Relaxed structures from a DFT study of the reaction AsH3(g) → AsH2* + H* (dissociative adsorption; AsH2 goes to the Si adatom and H to the Si rest atom) at an adatom and the nearest rest atom (bare Si and bare Si) on clean Si(111)-2×2 with adatoms

They can include metastable forms and reference structures, such as a clean host or a free molecule. Learned potentials proposed many of the starting structures, and made any amorphous part.

A slab (H12Si99), relaxed in r2SCAN+rVV10 with the first 36 atoms held:
111
Lattice="13.3149 0 0 6.6575 11.5311 0 0 0 30" pbc="T T F"
H 0 0 6
H 6.657 0 6
H 3.329 1.922 6
H 9.986 1.922 6
H 6.658 3.844 6
H 13.315 3.844 6
H 3.329 5.766 6
H 9.986 5.766 6
H 6.657 7.687 6
H 13.315 7.687 6
H 9.986 9.609 6
H 16.644 9.609 6
Si 0 0 7.49
Si 6.657 0 7.49
Si 3.329 1.922 7.49
Si 9.986 1.922 7.49
Si 6.658 3.844 7.49
Si 13.315 3.844 7.49
Si 3.329 5.766 7.49
Si 9.986 5.766 7.49
Si 6.657 7.687 7.49
Si 13.315 7.687 7.49
Si 9.986 9.609 7.49
Si 16.644 9.609 7.49
Si 2.219 0 8.275
Si 8.877 0 8.275
Si 5.548 1.922 8.275
Si 12.205 1.922 8.275
Si 2.219 3.844 8.275
Si 8.877 3.844 8.275
Si 5.548 5.766 8.275
Si 12.205 5.766 8.275
Si 8.877 7.687 8.275
Si 15.534 7.687 8.275
Si 5.548 9.609 8.275
Si 12.205 9.609 8.275
Si 2.216 0.006 10.637
Si 5.548 1.922 10.588
Si 12.213 1.922 10.637
Si 2.216 3.838 10.637
Si 8.873 3.85 10.637
Si 5.555 5.765 10.637
Si 12.206 5.765 10.588
Si 8.873 7.681 10.637
Si 15.531 7.694 10.637
Si 5.548 9.609 10.588
Si 12.213 9.609 10.637
Si 15.53 11.525 10.637
Si 4.45 0.021 11.394
Si 7.743 1.922 11.394
Si 4.451 3.823 11.394
Si 11.108 3.865 11.394
Si 14.4 5.766 11.394
Si 4.451 7.708 11.394
Si 11.108 7.666 11.394
Si 7.743 9.609 11.394
Si 17.765 11.51 11.394
Si 1.11 1.922 11.461
Si 7.767 5.765 11.461
Si 14.425 9.609 11.461
Si 4.476 0.066 13.747
Si 7.69 1.922 13.746
Si 4.477 3.777 13.746
Si 11.133 3.91 13.747
Si 14.348 5.766 13.747
Si 11.134 7.62 13.746
Si 4.476 7.754 13.746
Si 7.69 9.61 13.746
Si 17.792 11.464 13.746
Si 1.109 1.922 13.837
Si 7.767 5.766 13.838
Si 14.424 9.61 13.837
Si 9.986 1.921 14.172
Si 3.329 5.765 14.172
Si 9.986 9.608 14.172
Si 0.003 0.006 14.657
Si 3.322 1.922 14.656
Si 6.661 3.849 14.657
Si 13.318 3.838 14.657
Si 9.98 5.766 14.657
Si 6.66 7.682 14.656
Si 13.318 7.693 14.657
Si 16.637 9.609 14.656
Si 13.318 11.526 14.657
Si 9.984 1.93 16.445
Si 16.64 5.771 16.444
Si 9.985 9.617 16.445
Si 6.583 0.13 17.06
Si 3.476 1.926 17.059
Si 6.582 3.719 17.06
Si 13.24 3.974 17.061
Si 10.133 5.77 17.06
Si 13.239 7.563 17.06
Si 6.583 7.818 17.059
Si 16.79 9.613 17.059
Si 19.896 11.406 17.059
Si 8.931 0.099 17.57
Si 12.094 1.925 17.57
Si 8.93 3.753 17.571
Si 15.589 3.942 17.57
Si 5.437 5.768 17.57
Si 15.587 7.596 17.57
Si 8.931 7.786 17.57
Si 12.094 9.612 17.571
Si 8.929 11.441 17.571
Si 5.547 1.924 18.179
Si 12.205 5.768 18.179
Si 18.861 9.612 18.18
Si 9.985 1.924 18.847
Si 16.644 5.768 18.847
Si 9.984 9.612 18.848

A slab (AsH15Si99), relaxed in r2SCAN+rVV10 with the first 36 atoms held:
115
Lattice="13.3149 0 0 6.6575 11.5311 0 0 0 30" pbc="T T F"
H 0 0 6
H 6.657 0 6
H 3.329 1.922 6
H 9.986 1.922 6
H 6.658 3.844 6
H 13.315 3.844 6
H 3.329 5.766 6
H 9.986 5.766 6
H 6.657 7.687 6
H 13.315 7.687 6
H 9.986 9.609 6
H 16.644 9.609 6
Si 0 0 7.49
Si 6.657 0 7.49
Si 3.329 1.922 7.49
Si 9.986 1.922 7.49
Si 6.658 3.844 7.49
Si 13.315 3.844 7.49
Si 3.329 5.766 7.49
Si 9.986 5.766 7.49
Si 6.657 7.687 7.49
Si 13.315 7.687 7.49
Si 9.986 9.609 7.49
Si 16.644 9.609 7.49
Si 2.219 0 8.275
Si 8.877 0 8.275
Si 5.548 1.922 8.275
Si 12.205 1.922 8.275
Si 2.219 3.844 8.275
Si 8.877 3.844 8.275
Si 5.548 5.766 8.275
Si 12.205 5.766 8.275
Si 8.877 7.687 8.275
Si 15.534 7.687 8.275
Si 5.548 9.609 8.275
Si 12.205 9.609 8.275
Si 2.212 0.004 10.635
Si 5.548 1.922 10.586
Si 12.207 1.922 10.637
Si 15.527 3.84 10.637
Si 8.877 3.852 10.635
Si 5.555 5.77 10.636
Si 12.205 5.766 10.592
Si 8.876 7.686 10.638
Si 15.534 7.688 10.636
Si 5.548 9.609 10.592
Si 12.213 9.604 10.636
Si 15.535 11.523 10.636
Si 4.449 0.019 11.38
Si 7.746 1.922 11.381
Si 4.449 3.825 11.384
Si 11.108 3.865 11.403
Si 14.399 5.766 11.403
Si 4.451 7.71 11.402
Si 11.108 7.665 11.403
Si 7.742 9.609 11.402
Si 14.428 9.604 11.448
Si 17.767 11.51 11.403
Si 14.421 1.921 11.451
Si 7.77 5.768 11.451
Si 4.467 0.042 13.727
Si 7.716 1.918 13.728
Si 4.467 3.795 13.732
Si 14.401 1.919 13.825
Si 11.133 3.904 13.757
Si 7.781 5.784 13.825
Si 14.353 5.763 13.756
Si 11.134 7.621 13.758
Si 4.477 7.748 13.756
Si 7.696 9.607 13.756
Si 14.44 9.583 13.821
Si 17.792 11.464 13.757
Si 9.998 1.918 14.204
Si 16.641 5.771 14.204
Si 9.983 9.597 14.204
Si 3.313 1.918 14.587
Si 6.669 3.855 14.589
Si 13.326 11.511 14.578
Si 0.004 0.001 14.669
Si 13.319 3.836 14.666
Si 9.983 5.762 14.669
Si 6.662 7.681 14.665
Si 13.32 7.689 14.668
Si 16.64 9.606 14.668
Si 10.002 1.912 16.485
Si 3.33 5.765 16.486
Si 9.987 9.59 16.486
Si 3.273 1.916 16.978
Si 6.69 3.888 16.98
Si 13.35 11.47 16.967
Si 13.239 3.948 17.068
Si 10.132 5.773 17.073
Si 13.262 7.552 17.073
Si 6.605 7.805 17.067
Si 16.788 9.588 17.072
Si 19.893 11.408 17.072
Si 5.553 1.912 17.468
Si 8.992 0.093 17.623
Si 12.088 1.912 17.604
Si 8.991 3.736 17.62
Si 15.575 3.982 17.623
Si 5.408 5.8 17.623
Si 15.6 7.574 17.601
Si 8.944 7.785 17.604
Si 12.067 9.556 17.623
Si 8.913 11.378 17.62
Si 12.212 5.755 18.167
Si 5.553 9.598 18.169
Si 10.003 1.917 19.004
Si 16.64 5.773 19.009
Si 9.982 9.593 19.005
As 5.558 1.884 19.878
H 4.862 0.72 20.518
H 6.907 1.85 20.534
H 4.907 3.053 20.555

A slab (AsH15Si99, net moment 2 μB), relaxed in r2SCAN+rVV10 with the first 36 atoms held:
115
Lattice="13.3149 0 0 6.6575 11.5311 0 0 0 30" pbc="T T F"
H 0 0 6
H 6.657 0 6
H 3.329 1.922 6
H 9.986 1.922 6
H 6.658 3.844 6
H 13.315 3.844 6
H 3.329 5.766 6
H 9.986 5.766 6
H 6.657 7.687 6
H 13.315 7.687 6
H 9.986 9.609 6
H 16.644 9.609 6
Si 0 0 7.49
Si 6.657 0 7.49
Si 3.329 1.922 7.49
Si 9.986 1.922 7.49
Si 6.658 3.844 7.49
Si 13.315 3.844 7.49
Si 3.329 5.766 7.49
Si 9.986 5.766 7.49
Si 6.657 7.687 7.49
Si 13.315 7.687 7.49
Si 9.986 9.609 7.49
Si 16.644 9.609 7.49
Si 2.219 0 8.275
Si 8.877 0 8.275
Si 5.548 1.922 8.275
Si 12.205 1.922 8.275
Si 2.219 3.844 8.275
Si 8.877 3.844 8.275
Si 5.548 5.766 8.275
Si 12.205 5.766 8.275
Si 8.877 7.687 8.275
Si 15.534 7.687 8.275
Si 5.548 9.609 8.275
Si 12.205 9.609 8.275
Si 2.212 0.004 10.636
Si 5.548 1.922 10.586
Si 12.207 1.922 10.637
Si 15.527 3.84 10.636
Si 8.877 3.852 10.636
Si 5.555 5.77 10.636
Si 12.205 5.766 10.59
Si 8.876 7.686 10.637
Si 15.533 7.689 10.638
Si 5.548 9.609 10.59
Si 12.212 9.605 10.637
Si 15.534 11.523 10.637
Si 4.449 0.019 11.383
Si 7.745 1.922 11.383
Si 4.449 3.825 11.383
Si 11.109 3.866 11.402
Si 14.398 5.766 11.402
Si 4.451 7.71 11.401
Si 11.109 7.664 11.402
Si 7.741 9.609 11.401
Si 17.767 11.508 11.402
Si 14.42 1.922 11.45
Si 7.769 5.77 11.451
Si 14.427 9.605 11.451
Si 4.464 0.047 13.732
Si 7.714 1.923 13.732
Si 4.464 3.799 13.731
Si 14.397 1.923 13.824
Si 11.132 3.91 13.756
Si 7.78 5.79 13.824
Si 14.35 5.766 13.756
Si 11.133 7.625 13.756
Si 4.476 7.752 13.755
Si 7.692 9.611 13.755
Si 14.438 9.586 13.825
Si 17.789 11.468 13.755
Si 9.995 1.923 14.203
Si 16.638 5.775 14.202
Si 9.98 9.602 14.203
Si 3.308 1.923 14.587
Si 6.667 3.862 14.588
Si 13.325 11.514 14.587
Si 0.001 0.004 14.669
Si 13.316 3.841 14.669
Si 9.982 5.767 14.67
Si 6.659 7.685 14.669
Si 13.316 7.691 14.669
Si 16.64 9.61 14.669
Si 10 1.923 16.481
Si 16.636 5.779 16.479
Si 9.978 9.598 16.481
Si 3.266 1.923 16.979
Si 6.688 3.899 16.981
Si 13.346 11.477 16.98
Si 13.232 3.959 17.073
Si 10.126 5.783 17.073
Si 13.256 7.56 17.073
Si 6.601 7.817 17.072
Si 16.783 9.597 17.073
Si 19.89 11.42 17.073
Si 5.548 1.922 17.47
Si 8.99 0.107 17.623
Si 12.08 1.923 17.612
Si 8.99 3.739 17.622
Si 15.569 3.996 17.622
Si 5.399 5.812 17.623
Si 15.596 7.58 17.609
Si 8.939 7.798 17.613
Si 12.056 9.565 17.623
Si 8.912 11.38 17.623
Si 12.205 5.766 18.174
Si 5.548 9.61 18.17
Si 10 1.923 19.006
Si 16.636 5.78 19.002
Si 9.978 9.598 19.009
As 5.543 1.913 19.878
H 4.854 0.749 20.524
H 6.889 1.892 20.539
H 4.881 3.083 20.541
